Relaxed structures from a DFT study of these cases:
- bis(cyclopentadienyl)dimethylhafnium adsorbed on a full inhibitor layer of acetic acid (bound by AcOH + NH2* → C2H3O2* + NH3; 4.3 per nm²) on amorphous Si3N4 with 4.3 NH2 and 4.3 NH per nm²
- the reaction N-H* + HfCp2Me2 → N-Hf(C5H5)2Me* + CH4 (HfCp2Me2 = bis(cyclopentadienyl)dimethylhafnium) at a full inhibitor layer of acetic acid (bound by AcOH + NH2* → C2H3O2* + NH3; 4.3 per nm²) on amorphous Si3N4 with 4.3 NH2 and 4.3 NH per nm²
- the reaction [C2H3O2]* + HfCp2Me2 → Me* + [C2H3O2]Hf(C5H5)2Me (HfCp2Me2 = bis(cyclopentadienyl)dimethylhafnium) at a full inhibitor layer of acetic acid (bound by AcOH + NH2* → C2H3O2* + NH3; 4.3 per nm²) on amorphous Si3N4 with 4.3 NH2 and 4.3 NH per nm²
- bis(cyclopentadienyl)dimethylhafnium adsorbed on a full inhibitor layer of acetic acid (bound by AcOH + NH2* → C2H3O2* + NH3; 4.3 per nm²), less one molecule per cell, on amorphous Si3N4 with 4.3 NH2 and 4.3 NH per nm²
- the reaction N-H* + HfCp2Me2 → N-Hf(C5H5)2Me* + CH4 (HfCp2Me2 = bis(cyclopentadienyl)dimethylhafnium) at a full inhibitor layer of acetic acid (bound by AcOH + NH2* → C2H3O2* + NH3; 4.3 per nm²), less one molecule per cell, on amorphous Si3N4 with 4.3 NH2 and 4.3 NH per nm²
- the reaction [C2H3O2]* + HfCp2Me2 → Me* + [C2H3O2]Hf(C5H5)2Me (HfCp2Me2 = bis(cyclopentadienyl)dimethylhafnium) at a full inhibitor layer of acetic acid (bound by AcOH + NH2* → C2H3O2* + NH3; 4.3 per nm²), less one molecule per cell, on amorphous Si3N4 with 4.3 NH2 and 4.3 NH per nm²

They can include metastable forms and reference structures, such as a clean host or a free molecule. Learned potentials proposed many of the starting structures, and made any amorphous part.

A slab (C7H32N42O6Si31), relaxed in r2SCAN+rVV10 with the first 39 atoms held:
118
Lattice="10.7284 0 0 0.5929 10.8538 0 0 0 27.5" pbc="T T F"
H 2.188 4.547 6
H 5.754 2.33 6.18
H 10.494 4.261 6.169
H 3.997 7.335 6.398
H 6.981 8.052 6.417
H 3.483 2.948 6.589
H 6.258 10.457 6.727
H 5.228 4.859 6.786
Si 1.007 4.577 6.898
H 1.956 8.568 7.009
H 10.335 1.802 7.178
N 3.734 6.919 7.282
Si 5.192 1.868 7.478
N 3.711 2.662 7.536
N 8.811 6.255 7.483
H 2.967 10.382 7.474
N 5.474 0.144 7.553
H 8.732 0.884 7.605
H 11.187 8.916 7.608
N 0.959 6.191 7.706
Si 7.428 7.49 7.714
N 8.138 0.096 7.828
Si 4.791 5.75 7.882
Si 2.231 7.385 7.867
N 10.335 8.554 8.019
N 1.193 3.546 8.275
Si 10.277 6.88 8.401
N 3.258 10.443 8.433
Si 10.619 2.415 8.501
N 6.178 6.616 8.522
Si 6.697 0.455 8.707
N 6.376 2.136 8.839
Si 2.889 3.427 8.774
Si 9.291 9.658 8.783
Si 8.696 4.95 8.914
N 7.897 8.588 8.904
N 9.094 3.269 8.985
N 3.942 4.813 9.137
N 2.371 7.853 9.543
Si 2.257 0.796 9.616
N 0.537 1.142 9.567
Si 3.481 9.263 9.636
Si 7.494 3.031 9.833
N 9.801 5.961 9.783
N 7.273 4.74 9.888
N 3.076 2.267 9.998
N 4.978 8.64 10.025
Si 6.638 8.919 10.036
Si 6.422 6.199 10.213
N 7.107 10.531 10.344
N 9.649 10.515 10.319
Si 3.934 5.089 10.829
N 3.41 10.561 10.808
Si 10.524 0.274 10.913
Si 1.964 7.073 11.106
N 7.043 7.588 11.082
N 5.011 6.288 11.238
N 2.305 5.341 11.281
Si 10.032 5.751 11.445
N 7.761 2.45 11.452
Si 8.431 10.325 11.513
Si 3.656 2.451 11.619
N 4.655 3.792 11.637
Si 4.702 7.94 11.634
N 0.957 9.687 11.63
N 11.105 7.059 11.742
N 10.522 4.109 11.796
N 3.033 7.992 12.148
N 4.738 1.255 12.186
N 10.474 1.369 12.281
Si 9.418 2.776 12.296
Si 1.439 4.221 12.302
Si 4.365 10.701 12.259
Si 10.636 8.568 12.437
N 8.951 8.849 12.379
Si 6.439 1.718 12.478
N 8.721 6.011 12.502
Si 7.932 7.487 12.506
N 2.221 2.703 12.576
H 4.909 4.103 12.571
N 5.277 9.28 12.601
N 7.391 0.379 12.895
Si 2.137 9.36 12.854
H 8.571 5.316 13.23
Si 1.27 1.397 13.274
N 2.944 10.821 13.319
H 5.554 9.149 13.564
H 7.812 10.682 13.724
O 6.251 2.754 13.806
N 9.004 3.329 13.857
O 1.275 4.906 13.863
O 6.956 7.54 13.875
N 0.861 8.785 13.885
O 3.463 5.215 14.254
H 9.713 3.829 14.371
H 8.373 2.841 14.469
C 2.307 5.26 14.626
H 0.96 8.085 14.604
C 5.801 2.273 14.986
C 0.887 1.708 15.061
C 7.045 6.886 15.056
O 5.59 1.096 15.177
H 0.442 2.677 15.272
H 0.214 0.929 15.428
O 7.982 6.196 15.372
H 4.956 6.74 15.366
H 1.83 1.624 15.609
H 4.908 4.087 15.618
C 5.829 7.133 15.894
C 5.631 3.36 15.997
C 1.89 5.676 16.006
H 0.89 6.107 16.011
H 5.684 8.207 16.029
H 6.575 3.896 16.122
H 2.62 6.362 16.432
H 1.863 4.778 16.63
H 5.299 2.941 16.943
H 5.933 6.645 16.86

A molecule (C13H16HfO2), relaxed in r2SCAN+rVV10:
32
C13H16HfO2
C -0.633 0.743 -3.858
C -0.784 -0.041 -2.581
O -0.104 0.466 -1.571
O -1.464 -1.045 -2.487
H 0.421 0.801 -4.131
H -0.975 1.768 -3.702
H -1.203 0.278 -4.657
Hf 0.174 0.067 0.383
C 2.184 -1.181 1.237
C 1.042 -1.898 1.652
C 0.398 -2.404 0.491
C 1.162 -2.018 -0.632
C 2.253 -1.252 -0.176
H 2.874 -0.655 1.878
H 0.713 -2.036 2.67
H -0.507 -2.991 0.463
H 0.904 -2.223 -1.659
H 2.995 -0.773 -0.796
C -2.323 0.21 0.52
C -1.899 -0.51 1.657
C -1.154 0.369 2.482
C -1.134 1.637 1.857
C -1.848 1.537 0.645
H -2.861 -0.199 -0.322
H -2.102 -1.55 1.859
H -0.694 0.121 3.426
H -0.639 2.519 2.232
H -1.972 2.323 -0.084
C 1.604 1.75 0.765
H 1.898 1.886 1.811
H 1.151 2.693 0.438
H 2.525 1.61 0.19

A molecule (C13H16HfO2), relaxed in r2SCAN+rVV10:
32
C13H16HfO2
C -0.699 1.547 -3.505
C -0.433 0.937 -2.167
O -1.081 -0.067 -1.754
O 0.461 1.421 -1.407
H -0.992 2.589 -3.372
H -1.479 1.005 -4.032
H 0.221 1.548 -4.09
Hf 0.084 -0.054 0.232
C 2.042 -1.537 0.769
C 0.875 -2.26 1.088
C 0.171 -2.514 -0.117
C 0.933 -1.977 -1.18
C 2.074 -1.358 -0.637
H 2.776 -1.171 1.467
H 0.568 -2.559 2.078
H -0.766 -3.04 -0.214
H 0.648 -1.987 -2.22
H 2.824 -0.811 -1.187
C -2.385 0.112 0.731
C -1.845 -0.748 1.702
C -0.951 0.005 2.507
C -0.968 1.339 2.043
C -1.833 1.404 0.93
H -3.057 -0.172 -0.062
H -2.057 -1.801 1.804
H -0.372 -0.367 3.338
H -0.395 2.154 2.451
H -2.037 2.281 0.335
C 1.704 1.326 1.031
H 1.986 1.16 2.077
H 1.373 2.364 0.938
H 2.61 1.229 0.425
